Relaxed surfaces of Y4TlN3 (P63/mmc)

Miller indices refer to the conventional cell with roughly a = 3.5 Å, c = 27.1 Å. A slab's termination, or an adsorbate's site, needn't be the most stable one. Unless it was free, the lattice is the bulk crystal's, which may come from another functional.

A (0001) slab (6 N, 2 Tl and 8 Y atoms), relaxed in r2SCAN with the first 9 atoms held:
16
Lattice="3.5007 0 0 -1.7504 3.0317 0 0 0 39.6059" pbc="T T F"
Y 0 2.021 13.013
N 0 0 14.38
Y 1.75 1.011 15.747
N 0 2.021 17.262
Y 0 0 18.496
Tl 1.75 1.011 21.11
Y 0 0 23.725
N 0 2.021 24.958
Y 1.75 1.011 26.473
Tl 0 2.021 7.601
Y 0 0 10.27
N 1.75 1.011 11.506
N 0 0 27.812
Y 0 2.021 29.204
N 1.75 1.011 30.699
Y 0 0 31.953

A (10-12) slab (24 N, 8 Tl and 32 Y atoms), relaxed in r2SCAN with the first 44 atoms held:
64
Lattice="3.5007 0 0 0 27.5948 0 0 0 31.8967" pbc="T T F"
N 0 22.563 11.865
Tl 1.75 18.587 12.005
Y 1.75 10.243 12.197
Y 0 15.814 12.416
Y 0 26.708 12.798
N 0 8.543 12.85
N 1.75 14.389 13.131
Y 1.75 23.819 13.183
Y 1.75 7.118 13.565
Y 0 20.915 13.565
Y 0 12.688 13.784
Tl 0 4.345 13.977
N 1.75 0.369 14.117
N 1.75 11.133 14.47
N 0 24.93 14.47
N 1.75 21.896 14.822
Tl 0 17.92 14.962
Y 0 9.577 15.155
Y 0 1.35 15.374
Y 1.75 15.148 15.374
N 1.75 7.877 15.808
Y 1.75 26.041 15.756
N 0 13.722 16.089
Y 0 23.153 16.141
Y 0 6.452 16.523
Y 1.75 20.249 16.523
Y 1.75 12.022 16.742
Tl 1.75 3.679 16.934
N 0 27.298 17.075
N 0 10.467 17.427
N 1.75 24.264 17.427
N 0 21.23 17.78
Tl 1.75 17.254 17.92
Y 1.75 8.911 18.113
Y 1.75 0.684 18.331
Y 0 14.482 18.331
Y 0 25.375 18.713
N 0 7.211 18.766
N 1.75 13.056 19.046
Y 1.75 22.486 19.099
Y 1.75 5.785 19.48
Y 0 11.356 19.699
Tl 0 3.013 19.892
N 1.75 26.632 20.032
Y 0 22.34 7.792
Tl 0 19.19 8.875
N 1.75 23.158 8.939
Y 1.75 16.459 9.489
N 0 15.107 10.222
Y 0 24.414 10.372
Y 1.75 21.48 10.612
Y 1.75 13.358 10.945
N 0 11.855 11.565
N 1.75 25.508 11.55
N 1.75 9.745 20.331
N 0 23.686 20.347
Y 0 8.242 20.952
Y 0 0.12 21.284
Y 1.75 24.78 21.525
N 1.75 6.492 21.675
Y 0 5.14 22.408
Tl 1.75 2.41 23.022
N 0 26.036 22.957
Y 1.75 26.854 24.105

A (10-17) slab (30 N, 10 Tl and 40 Y atoms), relaxed in r2SCAN with the first 26 atoms held:
80
Lattice="3.5007 0 0 1.7504 34.2794 0 0 0 27.0372" pbc="T T F"
N 3.501 17.839 11.418
Y 1.75 19.433 11.388
N 3.501 27.637 11.421
Y 1.75 32.85 11.671
Tl 3.501 22.112 12.213
Y 3.501 25.417 12.245
N 1.75 30.526 12.412
Y 1.75 1.355 12.579
Tl 1.75 4.66 12.61
Y 1.75 28.201 13.153
Y 3.501 7.338 13.435
N 1.75 8.933 13.405
N 3.501 33.415 13.402
Y 3.501 10.748 13.55
N 1.75 12.447 13.602
Y 3.501 14.146 13.655
N 1.75 15.962 13.799
Y 3.501 17.556 13.769
N 1.75 25.76 13.802
Y 3.501 30.973 14.052
Tl 1.75 20.235 14.594
Y 1.75 23.54 14.626
N 3.501 28.649 14.793
Tl 3.501 2.783 14.991
Y 1.75 33.758 14.96
Y 3.501 26.324 15.534
Y 1.75 4.844 7.816
Tl 1.75 8.243 7.821
N 1.75 33.88 8.015
Y 3.501 11.188 8.645
Y 1.75 31.846 8.554
N 1.75 12.708 8.774
N 1.75 3.028 8.882
Y 3.501 14.481 8.905
Y 1.75 0.461 8.95
N 1.75 16.199 8.98
Y 3.501 17.812 9.028
Y 3.501 21.222 8.988
N 1.75 19.686 9.1
N 1.75 29.469 9.371
Tl 1.75 23.907 9.733
Y 1.75 27.392 9.85
N 3.501 32.293 10.054
Y 3.501 3.163 10.222
Tl 3.501 6.518 10.174
Y 3.501 30.022 10.745
Y 1.75 9.211 11.021
N 3.501 10.814 10.978
N 3.501 1.01 11.174
Y 1.75 12.599 11.184
N 3.501 14.316 11.217
Y 1.75 16.003 11.344
Y 1.75 5.439 15.77
N 3.501 7.08 15.82
Y 1.75 8.89 15.869
N 1.75 31.564 15.856
N 3.501 10.586 15.993
Y 1.75 12.299 16.024
N 3.501 14.087 16.233
Y 1.75 15.688 16.193
N 3.501 23.949 16.276
Y 1.75 29.138 16.396
Y 3.501 21.629 16.967
Tl 3.501 18.385 17.067
N 1.75 26.863 17.268
Y 3.501 31.763 17.385
Tl 1.75 0.95 17.5
Y 1.75 24.331 17.912
N 3.501 29.599 17.87
N 1.75 5.199 18.08
Y 3.501 3.669 18.197
Y 3.501 7.072 18.166
N 1.75 8.702 18.228
Y 3.501 10.414 18.307
N 1.75 22.007 18.303
N 1.75 12.198 18.436
Y 3.501 13.715 18.567
Y 3.501 27.532 18.653
Tl 1.75 16.713 19.413
Y 1.75 20.165 19.458

A (10-16) slab (30 N, 10 Tl and 40 Y atoms), relaxed in r2SCAN with the first 31 atoms held:
80
Lattice="3.5007 0 0 0 32.4898 0 0 0 27.5024" pbc="T T F"
Y 1.75 25.134 11.49
Y 0 27.964 12.183
N 1.75 22.747 12.316
Tl 1.75 1.616 12.674
Y 0 14.563 12.885
Y 1.75 30.808 12.885
Y 0 11.154 13.021
N 1.75 12.975 13.032
N 1.75 9.455 13.093
N 0 25.7 13.093
N 1.75 5.936 13.154
Y 0 7.757 13.165
Y 0 4.348 13.3
Y 1.75 20.593 13.3
Tl 1.75 17.295 13.511
N 1.75 28.654 13.869
Y 0 23.436 14.002
Y 1.75 26.267 14.695
N 0 21.049 14.828
Tl 0 32.408 15.186
Y 1.75 12.866 15.397
Y 0 29.11 15.397
Y 1.75 9.456 15.533
N 0 11.278 15.544
N 0 7.758 15.605
N 1.75 24.003 15.605
N 0 4.238 15.666
Y 1.75 6.06 15.677
Y 1.75 2.651 15.812
Y 0 18.896 15.812
Tl 0 15.598 16.023
Tl 1.75 4.895 7.625
Y 0 17.872 7.841
Y 1.75 1.54 7.889
Y 0 14.493 8.145
N 1.75 16.369 8.087
Y 0 7.855 8.236
Y 0 11.157 8.25
N 1.75 12.87 8.204
N 1.75 9.378 8.256
Tl 1.75 20.597 8.354
Y 1.75 23.847 8.355
N 0 28.986 8.503
Y 0 26.991 9.007
N 1.75 32.325 9.115
Y 1.75 29.865 9.391
N 0 24.304 9.715
Tl 0 3.356 10.098
Y 0 0.058 10.442
Y 1.75 16.302 10.411
N 0 14.669 10.488
N 0 7.651 10.594
N 0 11.155 10.569
Y 1.75 12.851 10.569
N 1.75 27.292 10.61
Y 1.75 9.445 10.666
Y 1.75 6.06 10.761
Y 0 22.228 10.819
Tl 0 19.023 10.91
N 0 30.428 11.497
N 0 27.001 16.44
Y 1.75 21.771 16.489
Y 0 24.666 17.14
N 1.75 19.542 17.323
Tl 1.75 30.783 17.815
N 1.75 9.516 17.92
Y 0 11.058 17.924
Y 1.75 27.357 17.946
N 1.75 6.038 18.009
Y 0 7.767 17.951
N 1.75 2.565 18.126
Y 0 4.417 18.077
N 0 22.508 18.238
Y 0 1.033 18.338
Tl 1.75 13.875 18.515
N 1.75 25.249 18.586
Y 1.75 17.102 18.668
Y 0 20.01 18.913
N 0 18 19.48
Y 1.75 23.3 19.531

A (10-16) slab (30 N, 10 Tl and 40 Y atoms), relaxed in r2SCAN:
80
Lattice="3.5007 0 0 0 32.4898 0 0 0 27.1669" pbc="T T F"
Y 1.75 0.326 7.817
Tl 0 6.603 8.05
Y 0 3.32 8.228
N 0 27.751 8.242
Y 1.75 19.526 8.323
N 0 18.026 8.631
Y 1.75 9.599 8.707
Y 1.75 16.199 8.714
N 0 11.116 8.756
Y 1.75 12.892 8.787
N 0 14.58 8.77
Tl 0 22.266 8.766
Y 0 25.777 8.757
N 1.75 31.054 8.947
Y 1.75 28.669 9.155
N 0 1.282 9.328
N 1.75 26.108 10.306
Y 0 31.348 10.325
Tl 1.75 5.018 10.523
Y 1.75 1.762 10.855
Y 0 18.016 10.971
N 1.75 9.368 11.057
N 1.75 12.871 11.11
Y 0 14.565 11.139
N 1.75 16.379 11.069
Y 0 7.771 11.163
Y 0 11.168 11.167
Y 1.75 23.98 11.182
Tl 1.75 20.741 11.278
N 0 29.191 11.291
Y 0 26.921 11.884
N 1.75 32.175 12.039
N 0 24.382 12.682
Y 1.75 29.681 12.756
Tl 0 3.377 13.066
Y 0 0.111 13.505
Y 1.75 16.254 13.493
N 0 7.645 13.557
Y 1.75 9.452 13.586
N 0 11.153 13.583
Y 1.75 12.853 13.581
N 0 14.661 13.61
N 1.75 27.398 13.583
Y 1.75 6.052 13.674
Y 0 22.194 13.662
Tl 0 18.928 14.101
Y 1.75 25.114 14.411
N 0 30.413 14.485
N 1.75 22.621 15.127
Y 0 27.874 15.283
Tl 1.75 1.565 15.889
N 0 25.604 15.876
Y 0 7.741 16.027
Y 0 11.137 15.999
Y 0 14.535 16.004
Y 1.75 30.815 15.985
N 1.75 5.927 16.098
N 1.75 9.434 16.057
N 1.75 12.937 16.11
Y 0 4.289 16.196
Y 1.75 20.543 16.312
Tl 1.75 17.288 16.644
Y 0 23.447 16.842
N 1.75 28.688 16.86
N 0 21.023 17.839
Y 1.75 26.126 18.012
N 1.75 23.741 18.22
Tl 0 0.04 18.401
N 0 7.726 18.397
Y 1.75 9.414 18.38
N 0 11.189 18.41
Y 0 29.018 18.41
N 0 4.28 18.536
Y 1.75 6.106 18.453
Y 1.75 12.707 18.46
Y 1.75 2.78 18.844
Y 0 18.986 18.939
N 0 27.044 18.925
Tl 0 15.703 19.117
Y 1.75 21.979 19.35

A (10-13) slab (24 N, 8 Tl and 32 Y atoms), relaxed in r2SCAN with the first 33 atoms held:
64
Lattice="3.5007 0 0 1.7504 28.4153 0 0 0 29.501" pbc="T T F"
N 3.501 21.48 11.874
Y 1.75 5.942 11.958
Tl 3.501 3.141 12.079
N 1.75 13.218 12.283
Y 3.501 11.459 12.756
Y 3.501 0.018 13.157
Y 3.501 25.505 13.234
N 1.75 9.841 13.276
Y 1.75 22.592 13.317
Y 3.501 19.664 13.394
Y 3.501 8.223 13.796
N 1.75 6.464 14.268
Tl 3.501 16.54 14.472
Y 1.75 13.74 14.593
N 1.75 20.509 14.747
N 3.501 23.563 14.712
N 1.75 26.617 14.677
Y 3.501 4.971 14.831
Tl 1.75 2.171 14.951
N 3.501 12.248 15.156
Y 1.75 10.489 15.628
Y 3.501 27.462 16.029
N 3.501 8.871 16.148
Y 1.75 24.535 16.107
Y 3.501 21.622 16.189
Y 1.75 18.694 16.267
Y 1.75 7.252 16.668
N 3.501 5.493 17.14
Tl 1.75 15.57 17.345
Y 3.501 12.77 17.465
N 3.501 25.647 17.549
N 3.501 19.539 17.619
N 1.75 22.593 17.584
Y 3.501 21.626 7.756
Tl 3.501 18.423 8.556
Y 1.75 15.631 8.867
N 1.75 22.306 8.957
N 3.501 14.238 9.489
Y 1.75 12.413 10.031
N 3.501 10.861 10.5
Y 1.75 20.571 10.526
Y 3.501 23.537 10.548
Y 1.75 9.167 11.025
N 3.501 7.486 11.536
Tl 1.75 17.536 11.49
Y 3.501 14.766 11.756
N 1.75 24.245 11.792
N 3.501 27.478 12.391
Y 1.75 3.933 17.671
N 1.75 11.229 17.886
Tl 3.501 1.138 18.007
Y 3.501 9.543 18.399
N 1.75 7.856 18.918
Y 1.75 20.601 18.93
Y 3.501 23.596 18.938
Y 1.75 26.507 18.924
Y 3.501 6.294 19.392
N 1.75 4.488 19.934
N 3.501 21.657 20.386
N 1.75 24.598 20.478
Y 3.501 3.084 20.567
Tl 1.75 0.278 20.947
Y 1.75 22.499 21.614
Y 3.501 25.492 21.728

A (10-13) slab (36 N, 12 Tl and 48 Y atoms), relaxed in r2SCAN with the first 33 atoms held:
96
Lattice="3.5007 0 0 1.7504 28.4153 0 0 0 35.2454" pbc="T T F"
N 1.75 20.509 14.747
Y 3.501 4.971 14.831
Tl 1.75 2.171 14.951
N 3.501 12.248 15.156
Y 1.75 10.489 15.628
Y 3.501 27.462 16.029
N 3.501 8.871 16.148
Y 1.75 24.535 16.107
Y 3.501 21.622 16.189
Y 1.75 18.694 16.267
Y 1.75 7.252 16.668
N 3.501 5.493 17.14
Tl 1.75 15.57 17.345
Y 3.501 12.77 17.465
N 3.501 25.647 17.549
N 3.501 19.539 17.619
N 1.75 22.593 17.584
Y 1.75 4.001 17.703
Tl 3.501 1.201 17.823
N 1.75 11.278 18.028
Y 3.501 9.519 18.5
Y 1.75 26.492 18.901
N 1.75 7.9 19.02
Y 3.501 23.564 18.979
Y 3.501 17.723 19.139
Y 1.75 20.651 19.061
Y 3.501 6.282 19.54
N 1.75 4.523 20.012
Tl 3.501 14.6 20.217
Y 1.75 11.799 20.337
N 1.75 24.677 20.421
N 1.75 18.569 20.491
N 3.501 21.623 20.456
Y 3.501 21.66 7.767
Tl 3.501 18.442 8.543
Y 1.75 15.664 8.879
N 1.75 22.319 8.978
N 3.501 14.282 9.501
Y 1.75 12.467 10.055
N 3.501 10.927 10.533
Y 1.75 20.553 10.525
Y 3.501 23.511 10.597
Y 1.75 9.275 11.034
N 3.501 7.583 11.514
Tl 1.75 17.538 11.518
Y 3.501 14.795 11.773
N 3.501 21.431 11.842
N 1.75 24.244 11.843
Y 1.75 6.095 11.895
Tl 3.501 3.243 12.071
N 3.501 27.483 12.244
N 1.75 13.25 12.274
Y 3.501 0.103 12.845
Y 3.501 11.515 12.829
Y 3.501 25.597 13.193
N 1.75 9.872 13.275
Y 3.501 19.635 13.394
Y 1.75 22.568 13.385
Y 3.501 8.236 13.819
N 1.75 6.491 14.238
Tl 3.501 16.549 14.505
Y 1.75 13.769 14.637
N 3.501 23.473 14.764
N 1.75 26.508 14.8
Y 3.501 3.003 20.536
Tl 1.75 0.229 20.67
N 3.501 10.297 20.927
Y 1.75 8.546 21.349
Y 3.501 25.559 21.773
N 3.501 6.915 21.894
Y 3.501 19.7 21.897
Y 1.75 22.64 21.85
Y 1.75 16.751 22.181
Y 1.75 5.268 22.341
N 3.501 3.538 22.899
Tl 1.75 13.626 23.048
Y 3.501 10.711 23.266
N 3.501 17.816 23.323
N 1.75 20.689 23.32
N 3.501 23.753 23.291
Y 1.75 1.989 23.405
N 1.75 9.226 23.648
Tl 1.75 27.651 23.679
Y 3.501 7.52 24.131
N 1.75 5.875 24.631
Y 1.75 18.817 24.676
Y 3.501 21.735 24.667
Y 1.75 24.634 24.666
Y 3.501 4.325 25.114
N 1.75 2.525 25.669
N 3.501 19.828 26.142
N 1.75 22.73 26.217
Y 3.501 1.135 26.301
Tl 3.501 26.782 26.654
Y 1.75 20.66 27.372
Y 3.501 23.633 27.472

A (10-14) slab (24 N, 8 Tl and 32 Y atoms), relaxed in r2SCAN with the first 24 atoms held:
64
Lattice="3.5007 0 0 0 29.5257 0 0 0 26.9733" pbc="T T F"
N 1.75 11.995 11.446
Y 0 10.198 11.745
N 0 20.257 11.842
N 1.75 8.537 12.105
N 1.75 23.3 12.105
N 0 26.343 12.367
Y 0 6.876 12.465
N 1.75 5.079 12.764
Tl 1.75 0.74 13.026
Y 0 3.539 13.178
Y 0 18.302 13.178
Y 1.75 21.223 13.386
Y 0 24.131 13.587
Y 1.75 12.289 13.795
Y 1.75 27.052 13.795
Tl 0 15.088 13.947
N 0 10.75 14.21
Y 1.75 8.953 14.509
N 1.75 19.012 14.606
N 0 7.292 14.869
N 0 22.055 14.869
N 1.75 25.097 15.131
Y 1.75 5.63 15.229
N 0 3.834 15.528
Y 0 20.754 7.703
Y 1.75 23.746 8.033
Tl 0 17.534 8.209
Y 1.75 14.733 8.275
N 0 13.282 8.767
N 1.75 21.504 9.003
Y 1.75 11.444 9.13
N 0 24.282 9.278
N 0 9.845 9.443
Y 1.75 8.148 9.787
N 1.75 27.461 9.944
N 0 6.429 10.119
Tl 0 2.083 10.281
Y 1.75 4.908 10.362
Y 1.75 19.521 10.403
Y 0 22.46 10.691
Y 0 28.405 10.697
Y 1.75 25.528 10.794
Tl 1.75 16.404 11.025
Y 0 13.603 11.078
Y 1.75 2.226 15.896
Tl 0 28.95 15.948
Y 0 19.827 16.179
Y 1.75 16.949 16.277
Y 1.75 22.894 16.282
Y 0 10.921 16.611
Y 0 25.834 16.57
Tl 1.75 13.745 16.693
N 1.75 9.399 16.854
N 0 17.893 17.03
Y 0 7.681 17.186
N 1.75 5.984 17.531
N 1.75 21.073 17.696
Y 0 4.385 17.844
N 0 23.85 17.97
N 1.75 2.547 18.207
Y 0 1.095 18.699
Tl 1.75 27.821 18.764
Y 0 21.608 18.94
Y 1.75 24.601 19.27

A (10-17) slab (30 N, 10 Tl and 40 Y atoms), relaxed in r2SCAN with the first 31 atoms held:
80
Lattice="3.5007 0 0 1.7504 34.2794 0 0 0 26.6616" pbc="T T F"
N 1.75 24.03 11.22
N 1.75 33.828 11.223
Y 3.501 32.233 11.253
Y 1.75 1.364 11.367
N 3.501 3.063 11.42
Y 1.75 4.762 11.472
N 3.501 6.578 11.617
Y 1.75 8.172 11.587
N 3.501 16.375 11.619
Y 1.75 21.589 11.869
Tl 3.501 10.851 12.412
Y 3.501 14.155 12.443
N 1.75 19.264 12.61
Y 3.501 24.373 12.777
Tl 3.501 27.678 12.809
Y 1.75 16.94 13.351
N 3.501 22.153 13.601
Y 1.75 30.357 13.633
N 3.501 31.951 13.604
Y 1.75 33.767 13.748
N 1.75 1.186 13.801
Y 3.501 2.885 13.853
N 1.75 4.701 13.998
Y 3.501 6.295 13.968
N 1.75 14.498 14
Y 3.501 19.712 14.25
Tl 1.75 8.974 14.793
Y 1.75 12.278 14.824
N 3.501 17.387 14.991
Y 1.75 22.496 15.158
Tl 1.75 25.801 15.189
Tl 3.501 14.372 7.702
Y 3.501 17.72 7.783
Y 3.501 27.951 8.012
Tl 3.501 31.314 8.032
N 1.75 22.823 8.231
Y 1.75 20.81 8.633
Y 1.75 34.198 8.863
N 1.75 1.448 8.973
Y 3.501 3.216 9.08
N 1.75 4.943 9.143
N 1.75 18.085 9.145
N 3.501 26.153 9.09
Y 3.501 6.566 9.198
Y 3.501 9.96 9.164
Y 3.501 23.649 9.192
N 1.75 8.428 9.282
Tl 1.75 12.602 9.938
Y 1.75 15.934 10.107
N 3.501 21 10.248
Y 1.75 26.255 10.428
Tl 1.75 29.583 10.368
Y 3.501 18.787 10.986
Y 3.501 15.096 15.706
N 1.75 20.315 16.042
Y 3.501 28.447 15.965
N 1.75 30.085 16.019
Y 3.501 31.886 16.065
Y 1.75 0.999 16.203
N 1.75 33.578 16.191
N 3.501 2.777 16.427
Y 1.75 4.389 16.367
N 3.501 12.811 16.373
Y 1.75 17.934 16.569
Tl 3.501 7.04 17.217
Y 3.501 10.259 17.545
N 1.75 15.702 17.51
Y 3.501 20.558 17.571
Tl 3.501 23.982 17.683
Y 1.75 13.152 17.993
N 3.501 18.41 18.056
N 3.501 28.208 18.278
N 1.75 11.106 18.411
Y 1.75 26.676 18.396
Y 1.75 30.066 18.364
N 3.501 31.705 18.43
Y 1.75 33.387 18.5
N 1.75 0.92 18.631
Y 3.501 2.389 18.719
Y 3.501 16.396 18.853

A (10-19) slab (30 N, 10 Tl and 40 Y atoms), relaxed in r2SCAN with the first 27 atoms held:
80
Lattice="3.5007 0 0 1.7504 38.3301 0 0 0 25.6821" pbc="T T F"
Tl 3.501 6.165 11.021
N 3.501 0.585 11.121
Y 3.501 17.607 11.107
Y 3.501 28.965 11.108
N 1.75 19.391 11.476
Y 1.75 36.413 11.462
Y 3.501 20.977 11.644
N 1.75 34.014 11.909
Y 1.75 8.721 12.173
N 3.501 10.307 12.341
Y 1.75 31.615 12.355
Y 1.75 0.732 12.709
Y 1.75 12.09 12.71
N 1.75 29.112 12.696
Tl 1.75 23.532 12.796
N 3.501 13.77 12.973
Tl 1.75 4.007 13.151
Y 1.75 15.449 13.236
Y 1.75 26.807 13.237
N 3.501 36.757 13.25
N 3.501 17.233 13.605
Y 3.501 34.254 13.591
Y 1.75 18.818 13.774
N 3.501 31.856 14.038
Y 3.501 6.563 14.302
N 1.75 8.149 14.47
Y 3.501 29.457 14.484
Y 1.75 13.174 7.929
N 1.75 37.89 7.947
N 3.501 14.627 8.199
Y 1.75 35.816 8.236
Y 1.75 4.847 8.426
Y 1.75 16.396 8.543
Tl 1.75 27.724 8.681
Tl 1.75 8.178 8.845
N 3.501 18.083 8.811
N 1.75 33.338 8.753
Y 1.75 31.233 8.938
Y 1.75 0.309 8.993
Y 1.75 19.689 9.08
N 1.75 2.902 9.228
N 3.501 21.531 9.393
Y 1.75 23.058 9.478
N 3.501 36.049 9.779
Y 3.501 10.873 10.008
N 1.75 12.482 10.148
Y 3.501 33.723 10.182
N 3.501 31.225 10.493
Y 3.501 2.843 10.567
Y 3.501 14.241 10.602
Tl 3.501 25.618 10.554
N 1.75 15.931 10.811
Y 3.501 9.954 14.762
N 3.501 27.002 14.93
Y 1.75 36.894 14.901
Tl 3.501 21.383 14.987
N 1.75 11.622 15.103
Y 3.501 13.311 15.333
Y 3.501 24.605 15.31
Tl 3.501 1.841 15.536
N 1.75 34.589 15.48
Y 1.75 32.126 15.691
N 1.75 15.074 15.791
Y 3.501 16.683 15.939
N 1.75 29.754 16.271
Y 1.75 4.49 16.476
N 3.501 6.026 16.55
Y 1.75 27.168 16.591
N 1.75 24.811 16.676
Y 1.75 7.874 16.846
Y 3.501 34.569 17.032
N 3.501 9.476 17.094
Tl 1.75 19.435 17.122
N 3.501 32.372 17.21
Y 1.75 11.147 17.365
Tl 3.501 37.905 17.414
Y 1.75 22.837 17.598
N 3.501 12.921 17.727
Y 3.501 30.235 17.732
Y 1.75 14.367 18.009

A (10-18) slab (30 N, 10 Tl and 40 Y atoms), relaxed in r2SCAN with the first 30 atoms held:
80
Lattice="3.5007 0 0 0 36.2346 0 0 0 26.562" pbc="T T F"
N 0 23.271 11.479
N 1.75 30.935 11.583
Tl 0 17.706 11.906
Y 1.75 28.457 12.07
Y 0 2.884 12.155
N 1.75 4.477 12.23
Y 0 21.001 12.155
Y 0 6.279 12.493
N 1.75 7.971 12.657
N 1.75 26.088 12.657
Y 0 9.663 12.821
N 1.75 11.465 13.085
Y 0 13.058 13.16
Y 1.75 23.72 13.244
Y 0 31.175 13.16
Tl 0 34.47 13.408
N 1.75 21.241 13.731
N 0 28.906 13.836
Tl 1.75 15.677 14.159
Y 0 26.427 14.323
Y 1.75 0.855 14.407
Y 1.75 18.972 14.407
N 0 2.448 14.482
Y 1.75 4.25 14.746
N 0 5.942 14.91
N 0 24.059 14.91
Y 1.75 7.634 15.074
N 0 9.436 15.337
Y 1.75 11.029 15.412
Y 1.75 29.146 15.412
Y 0 7.089 7.661
N 1.75 8.549 7.857
Y 0 10.347 8.109
N 1.75 12.023 8.288
Y 0 13.652 8.465
N 1.75 29.725 8.475
Y 0 35.021 8.621
N 1.75 15.503 8.672
Y 0 17.038 8.651
Tl 0 2.156 8.856
Y 1.75 27.671 8.889
Y 0 30.53 9.477
Tl 1.75 19.665 9.555
N 1.75 25.227 9.554
N 0 33.139 9.553
Y 1.75 4.904 9.868
N 0 6.518 9.918
Y 1.75 23.13 9.896
Y 1.75 8.299 10.269
N 0 9.998 10.398
N 0 28.005 10.419
Y 1.75 11.684 10.636
N 0 13.482 10.805
Y 1.75 33.159 10.893
Y 1.75 15.113 10.959
Y 0 25.7 10.954
Tl 1.75 0.267 11.112
Y 0 21.66 15.505
Tl 1.75 32.448 15.906
N 0 19.258 16.081
N 1.75 26.879 16.174
Tl 0 13.657 16.497
Y 1.75 24.421 16.537
Y 0 16.9 16.616
N 1.75 0.446 16.689
Y 0 35.141 16.694
Y 0 2.302 16.897
N 1.75 3.92 17.061
Y 0 5.64 17.234
N 1.75 22.087 17.265
N 1.75 7.406 17.46
Y 0 8.925 17.667
Y 1.75 19.527 17.745
Y 0 26.949 17.722
Tl 0 30.305 17.882
N 1.75 17.184 17.975
N 0 24.768 18.041
Tl 1.75 11.83 18.709
Y 0 22.665 18.692
Y 1.75 15.271 19.004

A (10-18) slab (30 N, 10 Tl and 40 Y atoms), relaxed in r2SCAN:
80
Lattice="3.5007 0 0 0 36.2346 0 0 0 26.4577" pbc="T T F"
N 0 0.153 7.727
Tl 1.75 23.78 8
Y 1.75 9.321 8.197
Y 1.75 27.043 8.293
Y 0 34.329 8.284
N 0 10.754 8.467
Y 1.75 1.014 8.604
Y 1.75 12.528 8.817
N 0 14.161 9.063
N 0 32.151 9.128
Tl 1.75 4.346 9.175
Y 1.75 15.767 9.278
Y 0 29.972 9.333
Y 1.75 19.095 9.422
N 0 17.574 9.492
N 0 27.296 9.723
N 1.75 34.838 9.826
Tl 0 21.753 9.978
Y 0 7.055 10.266
N 1.75 8.667 10.42
Y 0 25.026 10.477
Y 1.75 32.504 10.495
Y 0 10.427 10.875
N 1.75 30.107 10.963
N 1.75 12.101 11.094
Tl 0 2.295 11.39
Y 0 13.773 11.421
Y 0 35.33 11.358
N 1.75 15.545 11.627
Y 1.75 27.778 11.551
Y 0 17.167 11.799
N 1.75 25.298 12.064
N 0 33.055 12.303
Y 1.75 4.924 12.431
N 0 6.549 12.588
Tl 1.75 19.746 12.596
Y 1.75 22.95 12.672
Y 0 30.48 12.707
Y 1.75 8.314 12.936
N 0 10 13.229
N 0 28.117 13.229
Y 1.75 11.686 13.522
Y 0 25.755 13.75
Y 1.75 33.285 13.786
Tl 1.75 0.254 13.861
N 0 13.451 13.87
Y 1.75 15.077 14.027
N 0 23.18 14.155
N 1.75 30.937 14.394
Y 0 2.834 14.659
N 1.75 4.455 14.831
Y 1.75 28.457 14.906
Y 0 6.228 15.037
Tl 0 17.705 15.067
Y 0 20.905 15.1
N 1.75 7.899 15.364
N 1.75 26.128 15.495
Y 0 9.574 15.583
N 1.75 11.333 16.037
Y 1.75 23.731 15.962
Y 0 31.209 15.981
Y 0 12.945 16.192
Tl 0 34.482 16.479
N 1.75 21.397 16.631
N 0 28.939 16.734
Y 1.75 0.905 17.036
N 0 2.426 16.966
Y 0 26.263 17.125
Y 1.75 4.234 17.18
Tl 1.75 15.654 17.283
N 0 24.084 17.329
N 0 5.839 17.395
Y 1.75 7.472 17.64
Y 1.75 18.986 17.854
N 0 9.246 17.991
Y 0 21.906 18.174
Y 1.75 29.192 18.164
Y 1.75 10.68 18.261
Tl 1.75 32.455 18.457
N 0 19.847 18.731

A (1 0 -1 10) slab (36 N, 12 Tl and 48 Y atoms), relaxed in r2SCAN with the first 34 atoms held:
96
Lattice="3.5007 0 0 0 40.5441 0 0 0 27.0936" pbc="T T F"
N 0 17.472 11.392
N 1.75 5.561 11.676
Y 0 15.142 11.811
Y 1.75 35.414 11.811
Y 0 7.136 11.927
Y 1.75 27.408 11.927
N 0 36.989 12.063
N 1.75 25.078 12.347
Tl 1.75 30.655 12.54
Y 1.75 38.75 12.525
Y 1.75 22.56 12.556
N 1.75 20.141 12.876
N 0 40.414 12.876
Y 1.75 1.533 13.227
Tl 1.75 9.628 13.211
Y 1.75 17.723 13.196
N 1.75 15.205 13.405
N 0 3.294 13.689
Y 1.75 12.875 13.824
Y 0 33.147 13.824
Y 1.75 4.869 13.94
Y 0 25.141 13.94
N 1.75 34.722 14.076
N 0 22.811 14.36
Y 0 36.483 14.538
Y 0 20.293 14.569
Tl 0 28.388 14.553
N 0 17.874 14.889
N 1.75 38.147 14.889
Tl 0 7.361 15.224
Y 0 15.456 15.209
Y 0 39.81 15.24
N 0 12.938 15.418
N 1.75 1.027 15.702
Y 1.75 31.537 7.689
Y 0 11.706 7.778
Y 1.75 40.038 7.815
N 1.75 10.489 7.877
Y 0 19.689 7.928
N 0 0.908 8.162
Tl 1.75 35.012 8.423
N 1.75 29.537 8.515
Y 1.75 2.692 8.613
Y 1.75 27.015 8.663
N 0 4.283 8.98
Tl 1.75 14.187 9.125
Y 1.75 22.508 9.129
N 1.75 24.789 9.102
Y 1.75 5.948 9.301
N 1.75 19.744 9.33
Y 1.75 9.275 9.62
N 0 7.587 9.721
Y 1.75 17.349 9.815
Y 0 37.648 9.776
Y 0 29.674 9.892
N 1.75 39.243 10
N 0 27.303 10.207
Tl 0 32.893 10.389
Y 0 0.434 10.542
Y 0 24.857 10.559
N 0 22.431 10.763
N 1.75 2.114 10.858
Tl 0 11.795 11.148
Y 0 20.007 11.18
Y 0 3.762 11.277
Y 1.75 30.856 15.763
Y 0 10.601 15.934
Y 0 2.587 15.957
Y 1.75 22.852 15.985
N 0 32.463 16.11
N 1.75 20.528 16.471
Y 1.75 34.236 16.48
Y 1.75 18.051 16.608
Tl 1.75 26.1 16.746
N 1.75 15.686 16.982
N 0 35.912 16.982
Y 1.75 37.629 17.249
Tl 1.75 5.106 17.258
Y 1.75 13.301 17.271
N 1.75 10.892 17.552
N 0 39.389 17.568
Y 0 28.654 17.851
Y 1.75 0.274 17.972
Y 0 20.418 18.026
N 1.75 30.182 17.997
N 0 18.246 18.105
Y 1.75 8.351 18.329
Y 0 31.965 18.381
Y 0 15.872 18.501
Tl 0 23.79 18.55
N 0 13.57 18.674
N 1.75 33.62 18.788
Y 0 11.183 19.134
Tl 0 3.003 19.216
Y 0 35.134 19.165
N 0 9.062 19.331
